Relaxed structures from a DFT study of B2H6 adsorbed on hydroxylated monoclinic HfO2(-111), with 2.3 terminal OH and 2.3 bridging OH per nm²

They can include metastable forms and reference structures, such as a clean host or a free molecule. Learned potentials proposed many of the starting structures, and made any amorphous part.

A slab (B2H18Hf36O78), relaxed in r2SCAN+rVV10 with the first 45 atoms held:
134
Lattice="11.8704 0 0 -4.9449 11.0328 0 0 0 32" pbc="T T F"
H 5.751 0.775 5.004
H 0.148 4.439 5
H 6.411 8.122 5.001
O 6.536 0.742 5.556
O 0.933 4.409 5.553
O 7.196 8.091 5.554
H 7.313 2.317 5.789
H 1.708 5.995 5.787
H -3.897 9.674 5.787
O 7.827 3.063 6.194
O 2.221 6.74 6.193
O -3.384 10.418 6.194
O 10.59 0.437 6.717
O 4.985 4.115 6.717
O -0.62 7.793 6.717
O 4.18 0.523 6.891
O -1.425 4.201 6.891
O 4.84 7.878 6.891
O 1.743 1.992 7.309
Hf 9.5 2.307 7.263
O 8.008 5.67 7.308
Hf 3.895 5.984 7.263
O 2.403 9.348 7.307
Hf -1.71 9.662 7.263
Hf 6.26 0.164 7.485
O 8.253 0.694 7.528
Hf 3.756 2.563 7.468
Hf 0.655 3.841 7.484
O 2.648 4.372 7.528
Hf -1.849 6.241 7.467
Hf 6.92 7.519 7.484
O -2.957 8.05 7.527
Hf 4.416 9.918 7.467
Hf 0.508 0.409 7.787
Hf 6.774 4.087 7.787
Hf 1.168 7.764 7.787
O 5.817 2.115 8.188
O 0.213 5.793 8.187
O 6.478 9.47 8.187
O -0.555 2.245 8.378
O 5.71 5.923 8.378
O 0.104 9.6 8.378
O 8.502 3.201 8.729
O 2.897 6.879 8.728
O -2.708 10.556 8.728
O 3.698 2.766 9.435
O -1.906 6.448 9.437
O 4.36 10.121 9.434
O 6.612 0.147 9.785
O 1.007 3.827 9.789
O 7.277 7.502 9.791
O 0.206 0.298 9.939
O 6.471 3.978 9.939
O 0.865 7.654 9.94
Hf 5.49 1.977 10.296
Hf -0.119 5.659 10.304
Hf 6.154 9.33 10.297
Hf -0.267 2.277 10.545
Hf 5.999 5.956 10.546
Hf 0.393 9.631 10.545
O 4.224 0.414 10.619
O -1.382 4.09 10.618
O 4.886 7.769 10.616
O 9.626 1.681 10.675
O 4.02 5.359 10.676
O -1.583 9.037 10.682
Hf 8.511 3.495 10.753
Hf 2.907 7.171 10.751
Hf -2.7 10.849 10.752
Hf 8.362 0.119 10.982
Hf 2.754 3.797 10.985
Hf -2.843 7.471 10.999
O 1.769 1.793 11.357
O 8.036 5.472 11.362
O 2.433 9.149 11.353
O 7.234 1.948 11.501
O 1.632 5.629 11.507
O -3.972 9.304 11.508
O 4.55 3.009 11.847
O 5.212 10.362 11.847
O -1.057 6.676 11.863
O -0.28 2.536 12.577
O 5.984 6.215 12.578
O 0.387 9.899 12.574
O 8.798 3.512 12.916
O 3.204 7.204 12.919
O -2.41 10.881 12.923
O 2.423 3.661 13.082
O -3.175 7.338 13.102
O 3.086 11.015 13.081
Hf 1.467 1.684 13.513
Hf 7.731 5.353 13.513
Hf 2.136 9.037 13.501
O 5.594 1.396 13.738
O 6.256 8.749 13.744
Hf 7.589 1.925 13.801
Hf 4.492 3.216 13.81
O -0.011 5.071 13.76
Hf 1.983 5.606 13.801
Hf -1.117 6.883 13.848
Hf -3.621 9.283 13.815
Hf 5.155 10.567 13.81
O 0.241 0.096 14.007
Hf -1.264 3.463 14.038
O 6.505 3.77 14.008
Hf 5.007 7.146 14.04
O 0.907 7.457 13.98
Hf -0.602 10.833 14.023
O 9.661 1.566 14.41
O 4.057 5.247 14.405
O -1.537 8.938 14.417
O 3.262 1.669 14.571
O -2.357 5.313 14.565
O 3.923 9.021 14.572
O 0.416 2.711 15.099
O 6.682 6.389 15.1
O 1.078 10.076 15.1
H 0.934 3.46 15.499
H 7.198 7.139 15.502
H 1.595 10.833 15.494
O 7.299 1.32 15.726
O 1.709 4.998 15.728
O 7.964 8.686 15.734
H -0.698 6.641 16.15
H 8.084 1.277 16.278
H 2.508 4.96 16.261
H -3.129 8.626 16.295
H 0.14 8.484 16.445
B -0.587 7.533 16.949
H 1.956 7.661 16.877
B 0.984 8.108 17.392
H -1.556 7.968 17.484
H 0.252 7.091 17.845
H 1.037 8.949 18.229

A slab (B2H18Hf36O78), relaxed in r2SCAN+rVV10 with the first 45 atoms held:
134
Lattice="11.8704 0 0 -4.9449 11.0328 0 0 0 32" pbc="T T F"
H 5.751 0.775 5.004
H 0.148 4.439 5
H 6.411 8.122 5.001
O 6.536 0.742 5.556
O 0.933 4.409 5.553
O 7.196 8.091 5.554
H 7.313 2.317 5.789
H 1.708 5.995 5.787
H -3.897 9.674 5.787
O 7.827 3.063 6.194
O 2.221 6.74 6.193
O -3.384 10.418 6.194
O 10.59 0.437 6.717
O 4.985 4.115 6.717
O -0.62 7.793 6.717
O 4.18 0.523 6.891
O -1.425 4.201 6.891
O 4.84 7.878 6.891
O 1.743 1.992 7.309
Hf 9.5 2.307 7.263
O 8.008 5.67 7.308
Hf 3.895 5.984 7.263
O 2.403 9.348 7.307
Hf -1.71 9.662 7.263
Hf 6.26 0.164 7.485
O 8.253 0.694 7.528
Hf 3.756 2.563 7.468
Hf 0.655 3.841 7.484
O 2.648 4.372 7.528
Hf -1.849 6.241 7.467
Hf 6.92 7.519 7.484
O -2.957 8.05 7.527
Hf 4.416 9.918 7.467
Hf 0.508 0.409 7.787
Hf 6.774 4.087 7.787
Hf 1.168 7.764 7.787
O 5.817 2.115 8.188
O 0.213 5.793 8.187
O 6.478 9.47 8.187
O -0.555 2.245 8.378
O 5.71 5.923 8.378
O 0.104 9.6 8.378
O 8.502 3.201 8.729
O 2.897 6.879 8.728
O -2.708 10.556 8.728
O 3.7 2.768 9.437
O -1.906 6.446 9.434
O 4.358 10.121 9.434
O 6.613 0.151 9.79
O 1.01 3.825 9.789
O 7.274 7.501 9.785
O 0.204 0.299 9.938
O 6.472 3.976 9.941
O 0.865 7.656 9.939
Hf 5.488 1.979 10.301
Hf -0.113 5.655 10.295
Hf 6.152 9.331 10.294
Hf -0.268 2.277 10.542
Hf 5.999 5.954 10.547
O 4.223 0.412 10.615
O -1.382 4.092 10.61
O 4.886 7.768 10.617
Hf 0.391 9.635 10.556
O 9.623 1.682 10.676
O 4.023 5.358 10.68
Hf 2.906 7.173 10.75
O -1.583 9.034 10.68
Hf 8.511 3.495 10.752
Hf -2.697 10.846 10.753
Hf 8.36 0.119 10.985
Hf 2.76 3.796 10.99
Hf -2.849 7.472 10.986
O 1.769 1.79 11.354
O 8.037 5.472 11.357
O 2.428 9.15 11.354
O 7.233 1.95 11.515
O 1.632 5.632 11.501
O -3.975 9.303 11.5
O -1.055 6.681 11.848
O 5.21 10.361 11.845
O 4.553 2.996 11.861
O -0.285 2.544 12.57
O 5.991 6.215 12.578
O 0.381 9.907 12.591
O 8.808 3.524 12.921
O 3.202 7.202 12.918
O -2.402 10.863 12.923
O 2.421 3.67 13.079
O -3.177 7.337 13.086
O 3.088 11.017 13.085
Hf 1.462 1.677 13.495
Hf 7.738 5.359 13.513
Hf 2.134 9.034 13.504
O -0.007 5.071 13.748
O 6.26 8.747 13.741
O 5.602 1.394 13.816
Hf 7.595 1.93 13.803
Hf 4.49 3.216 13.833
Hf 1.988 5.606 13.802
Hf -1.109 6.888 13.812
Hf -3.616 9.28 13.807
Hf 5.158 10.563 13.807
O 0.242 0.093 13.999
Hf -1.256 3.47 14.037
O 6.516 3.773 13.999
Hf 5.008 7.146 14.036
O 0.904 7.449 13.996
Hf -0.606 10.822 14.075
O 9.669 1.568 14.405
O 4.06 5.253 14.405
O -1.54 8.915 14.416
O 3.239 1.669 14.52
O -2.341 5.34 14.576
O 3.928 9.017 14.57
O 0.421 2.711 15.096
O 6.686 6.392 15.101
O 1.119 10.046 15.097
H 0.94 3.461 15.49
H 7.201 7.139 15.505
H 1.657 10.777 15.487
O 1.713 5.007 15.731
O -3.901 8.706 15.737
O 7.369 1.347 15.76
H 8.201 1.299 16.239
H 4.726 3.045 16.294
H 2.512 4.973 16.264
H -3.109 8.667 16.28
H 3.85 0.13 16.447
H 5.527 1.243 16.872
B 4.916 2.348 17.249
B 4.424 0.696 17.335
H 3.755 1.797 17.583
H 5.443 2.812 18.203
H 4.645 0.099 18.336

A slab (B2H18Hf36O78), relaxed in r2SCAN+rVV10 with the first 45 atoms held:
134
Lattice="11.8704 0 0 -4.9449 11.0328 0 0 0 32" pbc="T T F"
H 5.751 0.775 5.004
H 0.148 4.439 5
H 6.411 8.122 5.001
O 6.536 0.742 5.556
O 0.933 4.409 5.553
O 7.196 8.091 5.554
H 7.313 2.317 5.789
H 1.708 5.995 5.787
H -3.897 9.674 5.787
O 7.827 3.063 6.194
O 2.221 6.74 6.193
O -3.384 10.418 6.194
O 10.59 0.437 6.717
O 4.985 4.115 6.717
O -0.62 7.793 6.717
O 4.18 0.523 6.891
O -1.425 4.201 6.891
O 4.84 7.878 6.891
O 1.743 1.992 7.309
Hf 9.5 2.307 7.263
O 8.008 5.67 7.308
Hf 3.895 5.984 7.263
O 2.403 9.348 7.307
Hf -1.71 9.662 7.263
Hf 6.26 0.164 7.485
O 8.253 0.694 7.528
Hf 3.756 2.563 7.468
Hf 0.655 3.841 7.484
O 2.648 4.372 7.528
Hf -1.849 6.241 7.467
Hf 6.92 7.519 7.484
O -2.957 8.05 7.527
Hf 4.416 9.918 7.467
Hf 0.508 0.409 7.787
Hf 6.774 4.087 7.787
Hf 1.168 7.764 7.787
O 5.817 2.115 8.188
O 0.213 5.793 8.187
O 6.478 9.47 8.187
O -0.555 2.245 8.378
O 5.71 5.923 8.378
O 0.104 9.6 8.378
O 8.502 3.201 8.729
O 2.897 6.879 8.728
O -2.708 10.556 8.728
O 3.698 2.765 9.436
O -1.907 6.441 9.433
O 4.358 10.121 9.434
O 6.613 0.148 9.788
O 1.008 3.825 9.789
O 7.272 7.502 9.786
O 0.205 0.302 9.939
O 6.47 3.976 9.938
O 0.865 7.653 9.938
Hf 5.491 1.978 10.297
Hf -0.113 5.653 10.295
Hf 6.151 9.332 10.294
Hf 5.996 5.953 10.543
Hf 0.393 9.631 10.546
O 4.226 0.413 10.621
Hf -0.269 2.278 10.561
O -1.38 4.09 10.619
O 4.884 7.767 10.617
O 9.626 1.68 10.682
O 4.019 5.358 10.675
O -1.585 9.038 10.674
Hf 8.515 3.493 10.753
Hf 2.905 7.17 10.753
Hf -2.7 10.853 10.751
Hf 8.36 0.116 10.986
Hf 2.754 3.796 10.989
Hf -2.849 7.477 10.979
O 1.769 1.795 11.359
O 8.034 5.469 11.352
O 2.43 9.144 11.355
O 7.24 1.953 11.506
O 1.628 5.627 11.508
O -3.974 9.31 11.498
O 4.552 3.008 11.848
O -1.051 6.685 11.843
O 5.209 10.357 11.843
O -0.281 2.543 12.596
O 5.982 6.209 12.576
O 0.379 9.882 12.578
O 8.813 3.529 12.938
O 3.198 7.196 12.925
O -2.405 10.877 12.92
O 2.428 3.66 13.087
O -3.182 7.345 13.068
O 3.076 11.003 13.079
Hf 1.468 1.679 13.513
Hf 7.73 5.36 13.497
Hf 2.132 9.033 13.512
O 5.6 1.389 13.738
O 6.258 8.736 13.739
Hf 7.597 1.921 13.799
Hf 4.498 3.208 13.811
O -0.017 5.069 13.771
Hf 1.984 5.599 13.814
Hf -1.109 6.901 13.802
Hf -3.62 9.281 13.8
Hf 5.154 10.558 13.805
O 0.243 0.087 14.002
O 6.512 3.771 14.005
Hf 5.005 7.14 14.04
O 0.904 7.448 14.006
Hf -0.597 10.823 14.035
Hf -1.261 3.469 14.085
O 9.667 1.535 14.374
O 4.062 5.242 14.412
O -1.548 8.924 14.408
O 3.269 1.661 14.571
O -2.357 5.381 14.559
O 3.924 9.012 14.576
O 0.446 2.698 15.102
O 6.692 6.386 15.104
O 1.079 10.067 15.099
H 0.953 3.444 15.517
H 7.204 7.15 15.486
H 1.595 10.815 15.5
O 7.312 1.343 15.73
O 1.715 5.013 15.744
O 7.967 8.677 15.727
H 9.759 3.263 16.247
H 8.098 1.303 16.28
H 2.512 4.975 16.279
H -3.112 8.643 16.271
H 8.734 4.957 16.802
B 9.798 4.221 16.979
H -1.092 4.886 17.058
H 7.476 3.705 17.818
B 8.387 4.45 17.968
H 9.492 3.76 18.175
H 8.37 5.339 18.756

A slab (B2H18Hf36O78), relaxed in r2SCAN+rVV10 with the first 45 atoms held:
134
Lattice="11.8704 0 0 -4.9449 11.0328 0 0 0 32" pbc="T T F"
H 5.751 0.775 5.004
H 0.148 4.439 5
H 6.411 8.122 5.001
O 6.536 0.742 5.556
O 0.933 4.409 5.553
O 7.196 8.091 5.554
H 7.313 2.317 5.789
H 1.708 5.995 5.787
H -3.897 9.674 5.787
O 7.827 3.063 6.194
O 2.221 6.74 6.193
O -3.384 10.418 6.194
O 10.59 0.437 6.717
O 4.985 4.115 6.717
O -0.62 7.793 6.717
O 4.18 0.523 6.891
O -1.425 4.201 6.891
O 4.84 7.878 6.891
O 1.743 1.992 7.309
Hf 9.5 2.307 7.263
O 8.008 5.67 7.308
Hf 3.895 5.984 7.263
O 2.403 9.348 7.307
Hf -1.71 9.662 7.263
Hf 6.26 0.164 7.485
O 8.253 0.694 7.528
Hf 3.756 2.563 7.468
Hf 0.655 3.841 7.484
O 2.648 4.372 7.528
Hf -1.849 6.241 7.467
Hf 6.92 7.519 7.484
O -2.957 8.05 7.527
Hf 4.416 9.918 7.467
Hf 0.508 0.409 7.787
Hf 6.774 4.087 7.787
Hf 1.168 7.764 7.787
O 5.817 2.115 8.188
O 0.213 5.793 8.187
O 6.478 9.47 8.187
O -0.555 2.245 8.378
O 5.71 5.923 8.378
O 0.104 9.6 8.378
O 8.502 3.201 8.729
O 2.897 6.879 8.728
O -2.708 10.556 8.728
O 3.697 2.766 9.435
O -1.904 6.445 9.436
O 4.359 10.123 9.434
O 6.614 0.146 9.785
O 1.007 3.828 9.79
O 7.275 7.503 9.789
O 0.205 0.301 9.939
O 6.469 3.976 9.938
O 0.867 7.654 9.94
Hf 5.492 1.976 10.295
Hf -0.117 5.656 10.3
Hf 6.152 9.333 10.295
Hf 5.997 5.955 10.542
Hf 0.394 9.631 10.547
O 4.226 0.412 10.617
Hf -0.269 2.28 10.556
O -1.382 4.09 10.615
O 4.883 7.769 10.61
O 9.627 1.679 10.68
O 4.017 5.359 10.676
O -1.582 9.035 10.68
Hf -2.699 10.85 10.75
Hf 8.513 3.491 10.754
Hf 2.906 7.173 10.752
Hf 8.361 0.117 10.986
Hf 2.755 3.796 10.986
Hf -2.845 7.473 10.99
O 1.769 1.795 11.353
O 8.034 5.468 11.354
O 2.432 9.149 11.357
O 7.235 1.947 11.501
O 1.628 5.628 11.515
O -3.973 9.309 11.501
O 4.55 3.006 11.845
O 5.21 10.358 11.847
O -1.052 6.673 11.861
O -0.279 2.551 12.59
O 5.981 6.221 12.57
O 0.386 9.892 12.578
O 8.808 3.508 12.924
O 3.203 7.202 12.921
O -2.402 10.879 12.918
O 2.428 3.661 13.085
O -3.184 7.347 13.079
O 3.088 11.014 13.085
Hf 1.474 1.677 13.503
Hf 7.727 5.355 13.496
Hf 2.133 9.036 13.513
O 5.6 1.391 13.74
O 6.258 8.748 13.748
Hf 7.594 1.924 13.806
Hf 4.497 3.208 13.807
O -0.003 5.071 13.815
Hf 1.991 5.607 13.802
Hf -1.114 6.893 13.833
Hf -3.618 9.283 13.802
Hf 5.156 10.566 13.811
O 0.244 0.093 13.995
O 6.507 3.77 13.999
Hf 5.009 7.147 14.037
O 0.91 7.451 14
Hf -0.596 10.823 14.036
Hf -1.266 3.466 14.075
O 9.671 1.559 14.415
O 4.064 5.245 14.405
O -1.545 8.93 14.406
O -2.366 5.347 14.52
O 3.268 1.662 14.57
O 3.924 9.018 14.575
O 0.46 2.689 15.096
O 6.685 6.389 15.096
O 1.081 10.07 15.101
H 0.998 3.418 15.486
H 7.205 7.139 15.491
H 1.596 10.817 15.505
O 7.309 1.348 15.737
O 7.977 8.684 15.731
O 1.762 5.026 15.758
H 2.593 4.983 16.24
H 8.1 1.309 16.281
H -0.918 6.718 16.321
H -3.094 8.649 16.262
H 10.123 3.792 16.436
H -0.076 4.921 16.855
B -1.164 4.348 17.325
B -0.701 6.009 17.26
H -1.848 5.435 17.6
H -0.164 6.463 18.214
H -0.919 3.735 18.309

A slab (B2H18Hf36O78), relaxed in r2SCAN+rVV10 with the first 45 atoms held:
134
Lattice="11.8704 0 0 -4.9449 11.0328 0 0 0 32" pbc="T T F"
H 5.751 0.775 5.004
H 0.148 4.439 5
H 6.411 8.122 5.001
O 6.536 0.742 5.556
O 0.933 4.409 5.553
O 7.196 8.091 5.554
H 7.313 2.317 5.789
H 1.708 5.995 5.787
H -3.897 9.674 5.787
O 7.827 3.063 6.194
O 2.221 6.74 6.193
O -3.384 10.418 6.194
O 10.59 0.437 6.717
O 4.985 4.115 6.717
O -0.62 7.793 6.717
O 4.18 0.523 6.891
O -1.425 4.201 6.891
O 4.84 7.878 6.891
O 1.743 1.992 7.309
Hf 9.5 2.307 7.263
O 8.008 5.67 7.308
Hf 3.895 5.984 7.263
O 2.403 9.348 7.307
Hf -1.71 9.662 7.263
Hf 6.26 0.164 7.485
O 8.253 0.694 7.528
Hf 3.756 2.563 7.468
Hf 0.655 3.841 7.484
O 2.648 4.372 7.528
Hf -1.849 6.241 7.467
Hf 6.92 7.519 7.484
O -2.957 8.05 7.527
Hf 4.416 9.918 7.467
Hf 0.508 0.409 7.787
Hf 6.774 4.087 7.787
Hf 1.168 7.764 7.787
O 5.817 2.115 8.188
O 0.213 5.793 8.187
O 6.478 9.47 8.187
O -0.555 2.245 8.378
O 5.71 5.923 8.378
O 0.104 9.6 8.378
O 8.502 3.201 8.729
O 2.897 6.879 8.728
O -2.708 10.556 8.728
O 3.7 2.768 9.433
O -1.902 6.446 9.432
O 4.357 10.118 9.436
O 6.616 0.142 9.791
O 1.01 3.829 9.783
O 7.271 7.514 9.8
O 0.206 0.296 9.941
O 6.469 3.979 9.943
O 0.864 7.654 9.938
Hf 5.497 1.979 10.295
Hf -0.109 5.653 10.295
Hf 6.139 9.338 10.304
Hf -0.268 2.279 10.542
Hf 0.391 9.63 10.55
O 4.228 0.412 10.607
O -1.382 4.091 10.6
Hf 5.995 5.963 10.578
O 4.88 7.767 10.616
O 9.63 1.676 10.68
Hf 8.512 3.49 10.746
O 4.024 5.361 10.69
O -1.592 9.036 10.67
Hf -2.69 10.861 10.739
Hf 2.908 7.172 10.759
Hf 8.366 0.114 10.996
Hf 2.757 3.8 10.981
Hf -2.844 7.465 10.976
O 1.773 1.798 11.341
O 8.042 5.471 11.338
O 2.418 9.144 11.366
O 7.238 1.949 11.501
O 1.632 5.632 11.503
O -3.971 9.314 11.526
O 4.547 3 11.842
O -1.054 6.678 11.849
O 5.199 10.335 11.862
O -0.27 2.572 12.562
O 6.007 6.242 12.613
O 0.342 9.863 12.589
O 8.81 3.521 12.91
O 3.205 7.194 12.949
O -2.379 10.881 12.896
O 2.42 3.659 13.074
O -3.172 7.341 13.075
O 3.073 11.018 13.082
Hf 1.477 1.698 13.489
Hf 7.745 5.338 13.481
Hf 2.121 9.031 13.511
O 5.59 1.373 13.741
O -0.009 5.074 13.746
Hf -3.622 9.312 13.7
Hf 7.589 1.917 13.806
Hf 4.493 3.208 13.805
Hf 1.992 5.601 13.812
Hf -1.115 6.881 13.813
O 6.283 8.744 13.806
Hf 5.148 10.579 13.85
O 0.245 0.115 13.858
Hf -1.255 3.47 14.034
O 6.513 3.746 13.987
O 0.886 7.451 14.009
Hf 4.99 7.164 14.135
Hf -0.603 10.825 14.054
O 9.665 1.576 14.399
O 4.064 5.212 14.38
O -1.657 8.923 14.474
O 3.904 9.039 14.53
O 3.258 1.657 14.569
O -2.337 5.329 14.569
O 6.767 6.327 15.047
O 0.423 2.701 15.088
O 1.063 10.057 15.105
H 0.94 3.44 15.505
H 1.583 10.8 15.513
O 7.307 1.32 15.73
O 1.705 5.017 15.733
O -4 9.342 15.886
H 6.79 6.138 15.99
H 5.914 10.422 16.037
H 4.573 7.096 16.23
H 8.087 1.262 16.287
H 2.476 5.015 16.306
H 5.862 8.515 16.284
H -3.278 9.064 16.457
B 6.614 9.587 16.598
B 5.218 7.734 17.085
H 6.01 7.013 17.633
H 4.464 8.375 17.751
H 6.729 9.75 17.772
